Relaxed structures from a DFT study of interstitial H in amorphous In-Ga-Zn oxide (In:Ga:Zn = 3:1:2)

They can include metastable forms and reference structures, such as a clean host or a free molecule. Learned potentials proposed many of the starting structures, and made any amorphous part.

A periodic cell (Ga12HIn36O96Zn24, charge -1), relaxed in r2SCAN:
169
Lattice="12.8884 0 0 0 12.8884 0 0 0 12.8884" pbc="T T T"
In 10.503 2.2 0.007
O 3.317 5.823 0.037
Zn 3.572 1.2 0.063
In 9.165 5.368 0.059
O 9.881 10.407 0.123
O 9.126 0.308 0.254
O 10.657 7.128 0.282
O 4.389 2.901 0.525
In 6.53 3.092 0.59
In 0.985 12.102 0.645
O 8.61 2.793 0.826
O 12.74 10.089 0.77
O 0.51 7.295 1.09
O 4.822 10.439 1.132
O 2.041 1.09 1.203
O 7.999 7.605 1.349
O 0.326 4.566 1.407
In 6.444 9.111 1.42
Ga 5.702 12.255 1.428
Zn 11.163 10.98 1.465
In 0.304 2.417 1.55
O 5.039 7.425 1.63
O 7.409 11.422 1.569
Zn 6.496 6.064 1.666
In 1.439 9.069 1.716
Ga 8.421 1.212 1.794
In 11.79 6.139 1.898
O 6.566 1.135 1.998
O 9.812 5.276 2.088
O 12.432 12.575 2.077
O 11.143 2.327 2.199
O 2.131 11.069 2.208
O 6.048 4.26 2.318
Zn 4.216 3.628 2.402
O 3.046 5.062 2.774
O 4.602 12.451 2.94
Zn 2.917 1.006 2.957
O 9.184 0.408 3.219
In 9.037 7.016 3.2
O 11.047 7.602 3.243
In 4.028 10.398 3.194
O 10.452 10.981 3.243
O 2.805 8.575 3.252
Zn 11.11 0.642 3.425
O 1.141 2.501 3.445
O 6.137 9.755 3.384
In 8.391 11.089 3.44
O 8.331 3.107 3.627
In 10.283 3.785 3.635
In 3.829 6.745 3.592
O 0.16 9.68 3.645
In 1.268 4.61 3.721
O 7.08 6.425 3.682
In 0.688 11.705 3.728
O 4.181 2.238 3.82
O 12.094 4.955 3.861
In 5.781 0.838 4.082
O 8.757 9.015 4.202
In 6.879 4.322 4.337
In 11.002 9.397 4.426
O 2.213 0.082 4.487
O 1.689 6.526 4.7
Zn 8.504 1.497 4.792
In 6.722 8.368 4.782
O 7.386 12.3 4.777
O 12.372 0.144 4.909
O 9.706 5.714 5.002
Zn 11.525 6.426 4.953
In 1.317 8.629 5.004
O 10.314 2.128 5.141
O 5.013 4.722 5.141
O 4.763 7.481 5.299
O 3.728 10.362 5.262
In 0.986 1.807 5.416
O 6.717 2.081 5.535
Zn 3.789 3.277 5.529
O 1.946 3.876 5.68
O 12.064 8.039 5.781
O 1.123 10.625 6.164
In 3.034 12.051 6.216
O 5.228 12.773 6.237
O 7.198 7.21 6.42
Zn 4.094 8.903 6.449
O 6.584 9.814 6.405
Ga 6.696 11.606 6.355
O 10.827 10.478 6.469
Zn 8.804 6.142 6.617
O 12.523 2.838 6.739
O 7.446 4.621 6.714
In 2.044 5.895 6.671
In 5.614 5.841 6.816
In 12.582 12.085 6.827
Ga 10.814 2.184 6.877
O 2.203 8.11 6.866
O 1.485 0.537 7.031
Ga 5.693 1.558 7.011
O 3.988 2.151 7.138
Zn 10.889 8.564 7.264
Zn 9.677 11.718 7.389
O 11.004 0.469 7.646
O 3.773 5.597 7.743
O 7.833 12.127 7.713
O 9.668 3.062 7.998
O 0.547 5.432 8.043
O 9.314 7.623 8.023
In 7.068 8.496 8.032
In 1.066 9.462 8.005
Ga 7.898 3.569 8.13
Ga 0.376 3.61 8.226
O 4.758 8.982 8.303
O 3.5 11.925 8.265
O 6.58 2.276 8.488
O 12.264 8.395 8.644
In 2.809 1.135 8.682
O 12.882 11.211 8.719
O 6.159 6.652 8.865
O 2.001 3.182 9.051
Ga 3.981 10.431 9.176
Zn 4.326 7.278 9.261
Zn 12.641 6.546 9.43
O 10.01 11.495 9.395
Zn 3.034 4.824 9.457
O 10.861 5.745 9.502
Zn 8.041 11.333 9.537
O 12.148 2.878 9.567
O 2.338 9.746 9.639
O 7.553 9.5 9.686
In 11.245 0.438 9.772
O 8.07 4.382 9.769
Ga 9.714 7.116 9.802
In 11.444 10.077 9.855
O 1.249 0.583 9.993
In 10.22 3.815 10.012
O 4.445 1.168 10.117
Ga 5.63 2.575 10.113
O 2.791 6.671 10.103
O 4.894 4.263 10.429
Zn 1.231 11.483 10.399
In 6.65 5.746 10.736
O 9.908 1.743 10.752
O 10.422 8.541 10.811
O 4.86 10.709 10.767
In 0.805 2.345 10.941
Zn 1.879 8.252 10.902
Zn 6.192 9.244 11.012
Zn 5.495 12.605 10.977
O 0.19 9.756 11.068
H 11.97 12.433 11.11
O 8.511 6.775 11.202
O 7.487 12.202 11.192
O 0.359 6.88 11.265
Zn 8.23 1.12 11.412
O 6.689 2.204 11.549
O 5.404 7.523 11.489
O 1.882 3.813 11.823
O 2.27 11.836 12.015
O 10.55 4.148 12.074
Zn 3.798 4.174 12.09
In 12.186 8.38 12.383
In 9.07 8.464 12.525
O 7.359 9.708 12.49
Zn 3.677 10.622 12.462
O 12.527 1.702 12.59
In 1.271 5.629 12.722
O 2.806 8.749 12.7
O 7.045 5.109 12.78
Ga 4.129 7.417 12.84
Ga 8.353 11.439 12.781
O 4.932 12.828 12.786

A periodic cell (Ga12HIn36O96Zn24, charge -1), relaxed in HSE06:
169
Lattice="12.8884 0 0 0 12.8884 0 0 0 12.8884" pbc="T T T"
In 10.497 2.237 0.024
In 9.184 5.434 0.037
Zn 3.589 1.202 0.117
O 3.295 5.801 0.069
O 9.873 10.402 0.119
O 9.13 0.27 0.258
O 10.677 7.165 0.251
O 4.407 2.906 0.537
In 6.553 3.1 0.601
In 1.007 12.09 0.702
O 12.748 10.079 0.797
O 8.607 2.732 0.858
O 0.512 7.305 1.062
O 4.821 10.432 1.135
O 2.037 1.097 1.231
O 8.011 7.613 1.335
O 0.318 4.584 1.365
In 6.431 9.091 1.41
Ga 5.694 12.234 1.436
Zn 11.161 10.973 1.462
In 0.311 2.45 1.556
Zn 6.514 6.069 1.647
O 5.035 7.406 1.627
O 7.407 11.411 1.574
In 1.42 9.06 1.734
Ga 8.412 1.136 1.786
In 11.805 6.167 1.875
O 6.566 1.108 2.018
O 9.835 5.308 2.056
O 12.436 12.559 2.098
O 11.156 2.342 2.2
O 2.123 11.052 2.246
O 6.058 4.269 2.31
Zn 4.232 3.627 2.42
O 3.06 5.053 2.84
O 4.594 12.437 2.944
Zn 2.931 0.977 2.98
In 9.049 7.033 3.185
O 11.048 7.625 3.217
In 4.022 10.386 3.197
O 10.43 10.968 3.233
O 9.171 0.427 3.264
O 2.778 8.572 3.252
Zn 11.112 0.667 3.432
O 6.091 9.687 3.365
In 8.388 11.068 3.435
O 1.113 2.525 3.463
In 10.306 3.819 3.601
In 3.814 6.776 3.561
O 8.356 3.197 3.653
O 7.098 6.44 3.663
O 0.154 9.689 3.671
O 4.198 2.217 3.825
In 1.275 4.615 3.759
O 12.109 4.981 3.824
In 0.677 11.704 3.754
In 5.791 0.806 4.086
O 8.74 9.012 4.194
In 6.887 4.373 4.311
In 10.995 9.405 4.419
O 2.195 0.079 4.504
O 1.659 6.534 4.724
O 7.302 12.202 4.727
Zn 8.529 1.591 4.779
In 6.712 8.347 4.775
O 12.372 0.148 4.927
Zn 11.528 6.445 4.921
O 9.713 5.755 4.981
In 1.29 8.629 5.023
O 10.348 2.185 5.128
O 5.066 4.674 5.185
O 4.751 7.454 5.274
O 3.703 10.359 5.252
In 0.989 1.808 5.421
O 6.751 2.01 5.537
Zn 3.806 3.253 5.537
O 1.968 3.879 5.69
O 12.047 8.053 5.766
O 1.107 10.638 6.173
In 3.023 12.037 6.221
Ga 6.662 11.564 6.334
O 5.217 12.753 6.264
O 7.178 7.199 6.416
Zn 4.093 8.889 6.425
O 6.529 9.774 6.402
O 10.814 10.479 6.452
Zn 8.804 6.15 6.604
O 7.475 4.624 6.734
In 2.049 5.906 6.676
O 12.543 2.838 6.75
In 5.635 5.81 6.828
In 12.591 12.113 6.841
Ga 10.829 2.212 6.865
O 2.179 8.126 6.871
O 1.499 0.55 7.035
Ga 5.729 1.529 7.023
O 4.033 2.143 7.151
Zn 10.883 8.578 7.253
Zn 9.668 11.725 7.36
O 10.984 0.486 7.623
O 3.781 5.63 7.737
O 7.816 12.082 7.675
O 9.692 3.067 8.011
O 0.563 5.436 8.045
O 9.309 7.626 8.012
In 7.037 8.477 8.023
In 1.057 9.491 8.011
Ga 7.922 3.573 8.142
Ga 0.392 3.615 8.234
O 4.723 8.96 8.3
O 3.456 11.873 8.26
O 6.618 2.276 8.484
O 12.259 8.425 8.636
In 2.849 1.129 8.677
O 12.873 11.229 8.708
O 6.166 6.635 8.868
O 2.013 3.166 9.024
Zn 4.31 7.237 9.203
Ga 3.943 10.396 9.186
Zn 12.628 6.568 9.41
O 9.985 11.514 9.38
Zn 3.06 4.78 9.451
O 10.857 5.764 9.518
Zn 8.015 11.323 9.516
O 12.156 2.897 9.575
In 11.124 0.474 9.742
O 7.516 9.493 9.659
O 2.303 9.704 9.663
O 8.084 4.393 9.775
Ga 9.706 7.136 9.79
In 11.418 10.103 9.828
O 4.525 1.13 10.047
In 10.227 3.836 10.021
O 1.396 0.596 10.063
Ga 5.665 2.56 10.112
O 2.847 6.607 10.149
O 4.909 4.236 10.437
Zn 1.199 11.512 10.435
In 6.659 5.74 10.741
O 9.872 1.778 10.773
O 10.402 8.567 10.782
O 4.837 10.677 10.766
In 0.792 2.325 10.94
Zn 1.947 8.197 10.903
Zn 6.186 9.22 11.012
Zn 5.481 12.57 10.984
H 12.027 12.601 11.019
O 0.095 9.873 11.091
O 8.512 6.792 11.196
O 0.381 6.931 11.244
O 7.487 12.188 11.187
Zn 8.214 1.108 11.457
O 5.434 7.491 11.526
O 6.695 2.219 11.571
O 1.869 3.825 11.774
Zn 3.786 4.163 12.097
O 10.518 4.164 12.078
O 2.25 11.795 12.068
In 12.201 8.421 12.36
In 9.078 8.48 12.511
O 7.352 9.696 12.493
Zn 3.665 10.584 12.467
O 12.514 1.757 12.605
In 1.262 5.631 12.686
O 2.818 8.716 12.702
O 7.083 5.104 12.779
Ga 4.13 7.379 12.838
Ga 8.34 11.418 12.777
O 4.941 12.831 12.796

A periodic cell (Ga12HIn36O96Zn24, charge -1), relaxed in r2SCAN:
169
Lattice="12.8884 0 0 0 12.8884 0 0 0 12.8884" pbc="T T T"
In 10.545 2.034 0.013
O 9.758 10.33 0.03
O 3.361 5.764 0.128
In 0.56 12.388 0.058
Zn 3.465 1.219 0.198
In 9.169 5.079 0.216
O 9.101 0.303 0.298
O 12.643 9.791 0.335
O 10.502 6.899 0.354
O 4.355 2.885 0.6
In 6.487 3.041 0.594
O 8.613 2.803 0.817
O 0.484 7.161 1.118
O 4.758 10.447 1.149
O 1.927 1.043 1.303
O 0.216 4.482 1.327
Zn 11.136 10.739 1.276
In 6.359 9.099 1.436
Ga 5.643 12.267 1.45
O 7.936 7.607 1.454
In 0.33 2.43 1.605
In 1.373 9.049 1.553
O 7.337 11.436 1.573
Zn 6.484 6.041 1.725
O 4.995 7.388 1.708
O 12.245 12.352 1.745
Ga 8.382 1.237 1.84
O 2.083 10.997 1.917
O 6.523 1.145 2.019
In 11.791 6.011 2.003
O 11.159 2.202 2.177
O 9.814 5.163 2.23
O 6.023 4.218 2.332
Zn 4.192 3.603 2.523
O 2.964 5.008 2.863
O 4.55 12.46 2.971
Zn 2.869 0.983 3.056
O 10.315 10.843 3.053
Zn 11.002 0.401 3.181
O 2.709 8.62 3.212
In 3.921 10.421 3.168
O 9.078 0.351 3.273
In 9.021 6.946 3.265
O 11.03 7.534 3.263
In 0.628 11.66 3.33
O 6.108 9.727 3.404
O 0.07 9.652 3.515
In 8.266 10.999 3.451
O 1.101 2.471 3.587
O 8.336 3.038 3.625
In 3.699 6.784 3.561
O 7.08 6.332 3.737
In 10.312 3.712 3.753
O 4.139 2.192 3.941
O 12.132 4.912 3.935
In 1.308 4.535 4.022
In 5.759 0.816 4.135
In 6.848 4.225 4.336
O 8.715 8.945 4.271
In 10.93 9.37 4.362
O 2.054 12.725 4.379
O 12.226 12.828 4.625
O 1.626 6.602 4.7
Zn 8.549 1.47 4.848
In 6.657 8.288 4.783
O 7.208 12.167 4.793
Zn 11.553 6.43 5.014
In 1.264 8.702 4.968
O 9.754 5.677 5.078
O 10.316 2.147 5.232
O 5.04 4.551 5.247
O 4.699 7.442 5.277
O 3.759 10.413 5.27
In 0.827 1.472 5.406
O 6.794 1.968 5.589
Zn 3.745 3.103 5.836
O 12.014 8.107 5.807
O 2.031 4.058 5.946
O 1.064 10.56 6.166
In 2.97 12.048 6.223
O 7.192 7.158 6.438
O 6.421 9.718 6.449
O 10.665 10.482 6.433
Ga 6.566 11.524 6.411
O 2.62 1.24 6.53
Zn 4.145 8.935 6.451
O 5.183 12.786 6.532
In 12.302 11.858 6.614
O 12.597 2.772 6.72
In 2.132 6.062 6.693
Zn 8.806 6.101 6.658
O 7.504 4.56 6.838
In 5.671 5.722 6.847
O 2.206 8.198 6.864
H 0.573 0.289 6.965
Ga 10.86 2.198 6.956
Ga 5.895 1.54 7.169
Zn 10.901 8.629 7.34
Zn 9.58 11.766 7.474
O 10.887 0.451 7.64
O 4.537 2.652 7.645
O 7.73 12.026 7.749
O 3.847 5.788 7.794
O 0.535 5.567 7.95
In 1.018 9.476 8.019
O 9.794 3.177 8.06
Ga 0.504 3.732 8.072
O 9.324 7.671 8.06
In 7.1 8.46 8.055
Ga 8.001 3.54 8.257
O 4.603 9.042 8.384
O 2.999 11.837 8.401
In 2.953 1.351 8.593
O 6.934 2.053 8.663
O 12.756 11.182 8.694
O 12.234 8.488 8.817
O 6.211 6.656 8.907
O 2.071 3.294 9.036
Zn 4.354 7.28 9.209
Ga 3.75 10.4 9.305
Zn 3.288 4.76 9.399
Zn 12.638 6.56 9.387
O 9.968 11.518 9.446
O 12.256 3.195 9.508
O 0.987 0.826 9.638
O 10.878 5.828 9.643
Zn 7.993 11.318 9.592
In 11.427 0.336 9.722
O 7.498 9.489 9.719
Ga 9.714 7.187 9.836
O 2.086 9.649 9.83
O 8.146 4.365 9.895
O 4.469 1.126 10.08
Ga 5.713 2.506 10.074
In 10.317 3.847 10.068
In 11.441 10.226 10.126
Zn 1.319 11.82 10.051
O 2.996 6.509 10.245
O 4.994 4.2 10.465
O 10.079 1.623 10.75
In 0.789 2.501 10.845
In 6.694 5.762 10.783
O 4.738 10.708 10.817
Zn 2.088 8.035 10.94
O 10.548 8.544 10.935
Zn 6.101 9.259 11.024
Zn 5.44 12.586 11.043
O 0.47 6.86 11.232
O 8.478 6.876 11.165
O 12.213 11.899 11.203
O 7.437 12.204 11.233
Zn 8.299 1.1 11.344
O 6.704 2.116 11.578
O 5.462 7.5 11.601
O 2.196 11.96 11.814
O 1.949 3.705 11.953
O 10.625 4.013 12.141
Zn 3.862 4.149 12.101
In 12.056 7.972 12.403
O 12.63 1.601 12.542
O 7.264 9.681 12.519
In 8.955 8.373 12.596
Zn 3.504 10.763 12.575
O 2.814 8.698 12.704
O 7.075 5.087 12.828
In 1.331 5.538 12.799
Ga 8.273 11.418 12.799
O 4.803 12.826 12.832
Ga 4.15 7.373 12.887

A periodic cell (Ga12HIn36O96Zn24, charge -1), relaxed in HSE06:
169
Lattice="12.8884 0 0 0 12.8884 0 0 0 12.8884" pbc="T T T"
In 10.547 2.055 0.048
O 9.734 10.303 0.035
In 9.196 5.089 0.236
O 3.337 5.754 0.162
O 9.123 0.26 0.274
Zn 3.492 1.263 0.261
O 10.497 6.897 0.336
O 12.618 9.769 0.327
O 4.385 2.917 0.616
In 6.516 3.059 0.64
O 8.622 2.743 0.859
O 0.477 7.161 1.105
O 4.75 10.438 1.161
O 1.927 1.066 1.314
O 0.208 4.481 1.306
Zn 11.117 10.726 1.28
In 6.333 9.072 1.428
Ga 5.609 12.245 1.434
O 7.943 7.614 1.452
In 1.352 9.061 1.545
In 0.342 2.441 1.619
O 7.332 11.488 1.557
Zn 6.499 6.065 1.721
O 4.984 7.385 1.705
O 12.248 12.335 1.725
Ga 8.362 1.123 1.792
O 6.512 1.148 2.004
In 11.805 6.016 2
O 2.095 10.977 1.957
O 11.187 2.204 2.179
O 9.84 5.174 2.231
O 6.032 4.249 2.34
Zn 4.203 3.63 2.534
O 2.966 5.016 2.908
O 10.253 10.839 3.042
O 4.549 12.465 2.966
Zn 2.869 0.978 3.082
Zn 10.996 0.409 3.19
O 11.036 7.546 3.236
O 2.67 8.629 3.212
In 3.901 10.428 3.173
O 9.068 0.386 3.288
In 9.038 6.96 3.264
In 0.629 11.673 3.317
O 6.153 9.717 3.38
In 8.209 10.948 3.446
In 3.66 6.815 3.541
O 0.045 9.679 3.51
O 1.095 2.482 3.609
O 8.356 3.144 3.696
O 7.103 6.365 3.726
In 10.33 3.736 3.765
O 4.16 2.195 3.934
O 12.14 4.919 3.922
In 1.307 4.537 4.043
In 5.782 0.823 4.103
In 6.855 4.301 4.327
O 8.721 8.925 4.285
In 10.916 9.383 4.336
O 2.043 12.724 4.394
O 12.232 12.826 4.621
O 1.586 6.606 4.707
Zn 8.565 1.542 4.835
In 6.648 8.274 4.785
O 7.157 12.133 4.756
Zn 11.557 6.446 4.992
In 1.215 8.698 4.957
O 9.759 5.721 5.078
O 10.342 2.178 5.249
O 4.684 7.482 5.201
O 5.092 4.57 5.283
O 3.794 10.446 5.263
In 0.835 1.461 5.414
O 6.801 1.918 5.587
Zn 3.773 3.12 5.803
O 11.996 8.132 5.774
O 2.063 4.08 5.936
O 1.053 10.55 6.155
In 2.988 12.051 6.238
Zn 4.118 8.921 6.413
O 6.455 9.712 6.431
O 10.685 10.501 6.412
Ga 6.547 11.519 6.391
O 2.613 1.218 6.546
O 7.14 7.136 6.451
In 12.32 11.855 6.62
O 5.183 12.775 6.588
O 12.622 2.763 6.742
In 2.134 6.068 6.686
Zn 8.799 6.129 6.658
O 2.195 8.199 6.831
O 7.547 4.564 6.896
In 5.703 5.652 6.93
H 0.546 0.303 6.989
Ga 10.885 2.197 6.972
Ga 5.921 1.525 7.177
Zn 10.901 8.643 7.318
Zn 9.559 11.735 7.42
O 4.57 2.672 7.595
O 10.862 0.447 7.667
O 7.725 12.024 7.72
O 3.848 5.818 7.788
O 0.529 5.581 7.932
O 9.32 7.692 8.05
In 7.051 8.45 8.046
In 1.045 9.488 8.004
O 9.829 3.155 8.102
Ga 0.506 3.749 8.087
Ga 8.043 3.535 8.296
O 4.636 9.001 8.349
O 2.98 11.717 8.369
In 3.018 1.443 8.576
O 6.95 2.073 8.668
O 12.793 11.178 8.703
O 12.244 8.505 8.781
O 6.221 6.625 8.933
O 2.086 3.358 9.006
Zn 4.361 7.268 9.206
Ga 3.759 10.329 9.289
Zn 3.304 4.784 9.409
Zn 12.624 6.581 9.366
O 9.926 11.431 9.405
O 12.274 3.188 9.53
O 10.867 5.846 9.643
Zn 7.941 11.304 9.559
O 1.319 0.875 9.715
O 7.445 9.482 9.697
In 11.139 0.29 9.757
Ga 9.716 7.218 9.822
O 2.116 9.551 9.792
O 8.175 4.359 9.932
O 4.565 1.102 10.001
Zn 1.374 11.861 9.969
Ga 5.757 2.506 10.102
In 10.344 3.872 10.088
In 11.478 10.223 10.094
O 3.051 6.5 10.301
O 5.015 4.19 10.477
O 10.007 1.664 10.795
In 0.81 2.487 10.842
In 6.722 5.758 10.802
O 4.713 10.67 10.814
O 10.58 8.559 10.918
Zn 2.083 8.008 10.955
Zn 6.094 9.235 11.039
Zn 5.404 12.55 11.034
O 8.473 6.923 11.14
O 0.462 6.848 11.229
O 12.106 11.971 11.159
O 7.424 12.187 11.225
Zn 8.252 1.093 11.423
O 6.689 2.137 11.635
O 5.484 7.475 11.644
O 2.074 11.809 11.815
O 1.949 3.717 11.932
Zn 3.861 4.162 12.106
O 10.616 4.012 12.155
In 12.051 7.959 12.395
O 12.625 1.619 12.542
O 7.249 9.668 12.538
In 8.951 8.366 12.599
Zn 3.465 10.732 12.583
O 2.804 8.673 12.723
O 7.127 5.086 12.84
In 1.321 5.53 12.787
Ga 8.252 11.383 12.784
O 4.747 12.805 12.824
Ga 4.136 7.35 12.885
In 0.485 12.421 12.883

A periodic cell (Ga12HIn36O96Zn24, charge -1), relaxed in r2SCAN:
169
Lattice="12.8884 0 0 0 12.8884 0 0 0 12.8884" pbc="T T T"
In 10.555 2.032 0.01
O 9.774 10.306 0.076
In 0.666 12.264 0.134
O 9.114 0.306 0.311
Zn 3.55 1.227 0.326
In 9.176 5.057 0.301
O 10.512 6.879 0.344
O 12.643 9.767 0.347
O 4.46 2.916 0.625
In 6.57 2.997 0.577
O 8.673 2.817 0.92
O 0.491 7.152 1.096
O 4.791 10.466 1.077
O 1.956 0.995 1.287
Zn 11.171 10.742 1.296
Ga 5.727 12.224 1.382
In 0.377 2.416 1.514
O 0.279 4.513 1.466
O 7.964 7.602 1.479
In 1.39 9.022 1.536
In 6.382 9.114 1.487
O 5.066 7.331 1.609
O 7.409 11.382 1.61
O 2.029 11.014 1.704
Zn 6.572 6.011 1.764
O 12.29 12.358 1.785
Ga 8.489 1.235 1.913
O 6.636 1.152 2.006
In 11.777 6.102 2.031
O 11.215 2.213 2.158
O 9.834 5.19 2.299
O 6.236 4.16 2.374
Zn 4.358 3.667 2.536
O 3.102 5.09 2.696
O 4.685 12.447 2.882
Zn 2.729 1.101 3.145
O 2.833 8.622 3.06
In 3.889 10.525 3.145
O 10.474 10.874 3.113
Zn 11.138 0.441 3.235
O 9.208 0.362 3.337
In 9.053 7.018 3.334
O 11.041 7.648 3.265
In 0.711 11.682 3.332
O 5.945 9.684 3.416
O 1.173 2.471 3.479
In 8.434 11.094 3.482
In 3.836 6.811 3.556
O 0.248 9.647 3.553
In 1.356 4.645 3.714
In 10.47 3.726 3.759
O 7.116 6.357 3.772
O 4.116 2.232 3.869
O 12.215 5.079 3.92
In 5.764 0.866 4.013
O 8.568 2.942 3.963
O 2.426 12.413 4.193
O 8.699 9.055 4.26
In 7.014 4.2 4.422
In 11.103 9.429 4.432
O 12.433 0.015 4.677
O 1.823 6.623 4.65
In 6.687 8.355 4.788
O 7.264 12.224 4.787
In 1.586 8.796 4.953
Zn 8.545 1.256 5.127
O 5.085 4.639 5.074
O 9.801 5.789 5.105
Zn 11.607 6.498 5.071
O 3.528 10.15 5.245
O 11.359 2.575 5.262
O 4.751 7.427 5.34
In 0.524 2.027 5.447
O 6.613 2.002 5.526
Zn 3.719 3.356 5.604
O 1.82 3.925 5.698
O 12.09 8.135 5.875
O 1.08 10.557 6.222
In 2.917 11.934 6.19
O 7.224 7.225 6.443
O 10.791 10.547 6.409
Ga 6.599 11.544 6.387
O 5.096 12.658 6.449
Zn 4.22 8.904 6.548
O 6.344 9.748 6.45
In 2.099 5.999 6.645
Ga 10.286 1.895 6.67
O 7.506 4.61 6.731
In 5.646 5.818 6.743
Zn 8.835 6.179 6.671
In 12.531 12.011 6.656
O 1.483 0.571 6.757
O 2.242 8.128 6.909
Ga 5.638 1.504 7.026
O 3.969 2.192 7.152
Zn 10.893 8.714 7.322
Zn 9.657 11.84 7.368
O 12.737 2.542 7.463
O 3.813 5.293 7.522
O 11.106 0.423 7.62
O 7.779 11.991 7.725
O 0.497 5.609 7.916
H 0.053 1.756 7.999
O 9.311 7.769 8.048
In 1.003 9.4 8.01
O 9.742 3.046 8.052
Ga 7.959 3.529 8.138
In 7.077 8.495 8.063
O 3.021 11.84 8.402
In 2.729 1.204 8.541
O 6.604 2.253 8.454
Ga 0.52 3.902 8.487
O 4.651 9.053 8.462
O 12.816 11.185 8.676
O 6.161 6.613 8.839
O 12.202 8.5 8.848
O 2.131 3.24 9.226
Zn 3.379 4.758 9.331
Ga 3.729 10.406 9.331
Zn 12.565 6.571 9.4
O 9.996 11.514 9.402
O 10.784 5.845 9.533
Zn 4.468 7.352 9.456
O 0.783 0.841 9.645
Zn 8.031 11.316 9.56
O 7.52 9.492 9.73
In 11.415 0.273 9.771
O 8.11 4.337 9.793
O 2.838 6.555 9.846
Ga 9.674 7.235 9.808
O 2.077 9.628 9.824
O 4.438 1.12 9.966
O 12.386 3.632 9.988
In 10.276 3.85 10.037
Ga 5.678 2.485 10.089
In 11.447 10.199 10.096
Zn 1.25 11.768 10.09
O 4.977 4.188 10.475
O 10.1 1.611 10.739
In 6.731 5.705 10.731
O 4.737 10.722 10.828
Zn 2.086 7.965 10.896
O 10.532 8.538 10.948
In 0.836 2.428 10.995
Zn 6.125 9.316 11.038
Zn 5.394 12.592 10.992
O 8.427 6.916 11.119
O 0.456 6.815 11.229
O 12.249 11.805 11.231
O 7.459 12.169 11.231
Zn 8.331 1.041 11.349
O 5.361 7.513 11.413
O 6.78 2.139 11.51
O 2.245 11.989 11.746
O 10.549 4.003 12.131
Zn 3.842 4.088 12.119
O 1.942 3.541 12.256
In 12.058 7.97 12.385
O 7.272 9.652 12.541
O 12.607 1.506 12.563
In 8.96 8.349 12.609
O 2.815 8.685 12.642
Zn 3.473 10.719 12.558
O 3.312 5.825 12.717
O 4.944 0.058 12.805
O 7.097 5.069 12.797
In 1.297 5.497 12.809
Ga 4.173 7.395 12.85
Ga 8.303 11.396 12.806
